Relaxed structures: Fdd2 Ba3P4(010) on Pmn21 Cu2CdSiS4(010)

2 cells of Ba3P4(010) on 2 of Cu2CdSiS4(010), with [001] along [001]; the film is strained by +2.3% and +0.6% in the plane and −1.4% along its normal. The learned potential PET-MAD placed the film on the substrate, for up to three pairs of terminations. DFT then relaxed up to 6 Å on each side of the interface, with the rest of the substrate held and the rest of the film rigid, and the same atoms of each slab alone.

The interface (30 Ba, 16 Cd, 32 Cu, 40 P, 64 S and 16 Si atoms), relaxed in r2SCAN+rVV10:
198
Lattice="6.2235 0 0 0 15.1585 0 0 0 60.48" pbc="T T F"
S 0.816 1.709 6.966
S 0.82 5.879 6.964
S 0.816 9.288 6.966
S 0.82 13.458 6.964
S 4.141 -0.001 7.715
Cu 2.896 1.845 7.706
Cu 2.897 5.731 7.711
S 4.141 7.578 7.715
Cu 2.896 9.424 7.706
Cu 2.897 13.31 7.711
Si 0.065 0.003 7.985
Si 0.065 7.583 7.985
Cd 0.116 3.796 8.219
Cd 0.116 11.375 8.219
S 3.764 3.788 8.375
S 3.764 11.368 8.375
S 0.582 0.005 10.093
Cd 3.135 0.001 10.124
S 0.582 7.584 10.093
Cd 3.135 7.58 10.124
Si 3.155 3.791 10.431
Si 3.155 11.37 10.431
S 1.025 3.792 10.6
S 1.025 11.371 10.6
Cu 0.011 1.859 11.282
Cu 0.01 5.728 11.28
Cu 0.011 9.439 11.282
Cu 0.01 13.307 11.28
S 3.961 2.068 11.411
S 3.96 5.515 11.41
S 3.961 9.648 11.411
S 3.96 13.094 11.41
S 0.84 1.698 13.432
S 0.84 5.881 13.432
S 0.84 9.278 13.432
S 0.84 13.46 13.432
Cu 3.109 1.911 13.542
Cu 3.109 5.668 13.542
Cu 3.109 9.49 13.542
Cu 3.109 13.248 13.542
S 4.133 0 14.272
S 4.133 7.579 14.272
Si 0.042 0 14.458
Si 0.042 7.579 14.458
Cd 0.018 3.79 14.646
Cd 0.018 11.369 14.646
S 3.707 3.79 14.717
S 3.707 11.369 14.717
S 0.595 0 16.526
S 0.595 7.579 16.526
Cd 3.13 0 16.597
Cd 3.13 7.579 16.597
Si 3.154 3.79 16.785
Si 3.154 11.369 16.785
S 1.022 3.79 16.971
S 1.022 11.369 16.971
Cu 6.221 1.879 17.701
Cu 6.221 5.7 17.701
Cu 6.221 9.458 17.701
Cu 6.221 13.28 17.701
S 3.952 2.091 17.811
S 3.952 5.488 17.811
S 3.952 9.67 17.811
S 3.952 13.067 17.811
S 0.84 1.698 19.847
S 0.84 5.881 19.847
S 0.84 9.278 19.847
S 0.84 13.46 19.847
Cu 3.109 1.911 19.957
Cu 3.109 5.668 19.957
Cu 3.109 9.49 19.957
Cu 3.109 13.248 19.957
S 4.133 0 20.687
S 4.133 7.579 20.687
Si 0.042 0 20.873
Si 0.042 7.579 20.873
Cd 0.018 3.79 21.061
S 3.707 3.79 21.132
Cd 0.018 11.369 21.061
S 3.707 11.369 21.132
S 0.595 0 22.941
S 0.595 7.579 22.941
Cd 3.13 0 23.012
Cd 3.13 7.579 23.012
Si 3.154 3.79 23.2
Si 3.154 11.369 23.2
S 1.022 3.79 23.385
S 1.022 11.369 23.385
Cu 6.221 1.879 24.116
Cu 6.221 5.7 24.116
Cu 6.221 9.458 24.116
Cu 6.221 13.28 24.116
S 3.952 2.091 24.226
S 3.952 5.488 24.226
S 3.952 9.67 24.226
S 3.952 13.067 24.226
S 0.818 1.709 26.279
Cu 3.045 5.711 26.334
S 0.772 5.845 26.265
S 0.832 9.272 26.277
S 0.838 13.419 26.276
Cu 3.082 1.915 26.351
Cu 3.106 9.521 26.381
Cu 3.095 13.238 26.359
S 4.163 15.157 26.982
S 4.078 7.588 27.104
Si 6.211 7.567 27.27
Si 0.062 15.137 27.28
S 3.563 3.808 27.501
Cd 6.112 3.759 27.505
S 3.764 11.408 27.515
Cd 0.085 11.319 27.594
Cd 3.172 0.05 29.236
S 0.575 7.514 29.338
S 0.605 0.008 29.379
Cd 3.147 7.789 29.478
Si 2.984 3.766 29.571
Si 3.354 11.398 29.62
Cu 5.941 5.506 29.85
S 0.846 3.618 29.914
S 1.217 11.243 29.917
Cu 0.015 13.102 30.065
S 3.793 5.518 30.503
S 4.402 9.797 30.494
S 3.765 2.096 30.581
S 4.058 13.155 30.628
Cu 6.027 1.705 30.918
Cu 1.167 9.18 30.91
Ba 2.388 14.993 32.748
Ba 5.228 7.178 32.789
P 1.948 8.44 32.852
P 5.68 0.972 33.018
Ba 3.868 10.913 33.721
P 0.833 12.015 34.081
P 4.204 2.158 34.206
P 4.15 4.432 34.239
P 0.749 9.722 34.229
Ba 1.014 3.304 34.317
P 2.311 13.152 35.367
P 5.496 5.631 35.583
Ba 2.425 7.023 35.664
Ba 5.528 14.505 35.669
Ba 0.917 10.84 37.195
P 0.862 1.802 37.3
Ba 4.064 3.239 37.279
P 3.932 9.401 37.278
P 5.676 0.698 38.63
P 2.564 8.277 38.63
Ba 5.627 7.13 38.7
Ba 2.515 14.709 38.7
P 2.56 5.976 38.754
P 5.672 13.555 38.754
Ba 0.925 3.456 40.12
P 3.949 4.857 40.087
Ba 4.037 11.036 40.12
P 0.837 12.436 40.087
P 2.394 1.069 41.787
Ba 2.484 7.243 41.757
P 5.505 8.648 41.787
Ba 5.596 14.822 41.757
P 1.008 2.194 43.117
P 4.12 9.773 43.117
Ba 4.077 3.341 43.176
P 1.016 4.495 43.247
Ba 0.965 10.92 43.176
P 4.127 12.074 43.247
P 2.401 5.609 44.585
Ba 5.592 7.013 44.61
P 5.512 13.188 44.585
Ba 2.481 14.592 44.61
Ba 0.924 3.223 46.241
Ba 4.035 10.802 46.241
P 3.951 1.819 46.275
P 0.839 9.398 46.275
P 2.564 0.698 47.61
P 5.676 8.277 47.61
P 5.672 5.976 47.733
Ba 2.515 7.13 47.679
P 2.56 13.555 47.733
Ba 5.627 14.709 47.679
Ba 4.036 3.431 49.137
P 0.829 4.868 49.077
Ba 0.924 11.011 49.137
P 3.941 12.448 49.077
Ba 5.529 7.299 50.713
Ba 2.418 14.878 50.713
P 5.479 1.056 50.872
P 2.367 8.636 50.872
Ba 0.923 3.481 52.011
Ba 4.035 11.06 52.011
P 4.125 4.513 52.229
P 1.013 12.092 52.229
P 4.109 2.201 52.277
P 0.998 9.781 52.277
P 5.448 5.723 53.532
P 2.336 13.302 53.532
Ba 2.324 6.931 53.552
Ba 5.436 14.51 53.552

The strained slab of Fdd2 Ba3P4(010) alone (30 Ba and 40 P atoms), relaxed in r2SCAN+rVV10:
70
Lattice="6.2235 0 0 0 15.1585 0 0 0 34.56" pbc="T T F"
P 5.451 0.96 6.94
Ba 5.432 7.322 6.865
P 2.339 8.539 6.941
Ba 2.321 14.901 6.865
P 4.108 2.153 8.246
P 4.066 4.465 8.195
P 0.996 9.732 8.246
P 0.954 12.044 8.194
Ba 0.908 3.198 8.439
Ba 4.019 10.777 8.439
P 5.455 5.638 9.561
P 2.343 13.217 9.561
Ba 2.414 6.984 9.742
Ba 5.526 14.563 9.742
Ba 4.048 3.271 11.318
Ba 0.936 10.85 11.317
P 0.844 1.815 11.406
P 3.956 9.395 11.406
P 5.675 0.696 12.734
P 2.563 8.276 12.734
Ba 5.626 7.129 12.803
Ba 2.515 14.708 12.803
P 2.559 5.975 12.857
P 5.671 13.554 12.857
Ba 0.924 3.455 14.223
P 3.948 4.855 14.191
Ba 4.036 11.034 14.223
P 0.836 12.434 14.191
P 2.393 1.067 15.89
Ba 2.483 7.242 15.86
P 5.505 8.646 15.89
Ba 5.595 14.821 15.86
P 1.007 2.192 17.22
P 4.119 9.772 17.22
Ba 4.076 3.339 17.28
Ba 0.964 10.918 17.28
P 1.015 4.493 17.35
P 4.126 12.072 17.35
P 2.4 5.608 18.688
Ba 5.591 7.012 18.713
P 5.511 13.187 18.688
Ba 2.48 14.591 18.713
Ba 0.923 3.222 20.344
Ba 4.035 10.801 20.344
P 3.95 1.818 20.378
P 0.838 9.397 20.378
P 2.563 0.696 21.713
P 5.675 8.276 21.713
P 5.671 5.975 21.836
Ba 2.515 7.129 21.782
P 2.559 13.554 21.836
Ba 5.626 14.708 21.782
Ba 4.035 3.43 23.24
P 0.828 4.867 23.181
Ba 0.923 11.009 23.24
P 3.94 12.446 23.181
Ba 5.529 7.297 24.816
Ba 2.417 14.877 24.816
P 5.478 1.055 24.975
P 2.366 8.634 24.975
Ba 0.922 3.479 26.114
Ba 4.034 11.058 26.114
P 4.124 4.512 26.332
P 1.012 12.091 26.332
P 4.109 2.2 26.381
P 0.997 9.779 26.381
P 5.447 5.721 27.635
P 2.336 13.301 27.635
Ba 2.324 6.93 27.656
Ba 5.435 14.509 27.656
